Relaxed crystal structures

CuPt3O6 (Cmmm), relaxed in r2SCAN+rVV10:
{"group": "Cmmm", "cell": {"a": 7.131, "b": 9.954, "c": 3.119}, "sites": [["Pt", "2a", 0, 0, 0], ["Pt", "4f", 0.25, 0.25, 0.5], ["Cu", "2b", 0.5, 0, 0], ["O", "8p", 0.2082, 0.128, 0], ["O", "4j", 0, 0.3538, 0.5]]}

Cs2CuO2 (P42/mbc), relaxed in r2SCAN+rVV10:
{"group": "P4_2/mbc", "cell": {"a": 8.743, "c": 5.903}, "sites": [["Cu", "4c", 0, 0.5, 0], ["O", "8g", 0.1046, 0.6046, 0.25], ["Cs", "8h", 0.1367, 0.1675, 0]]}
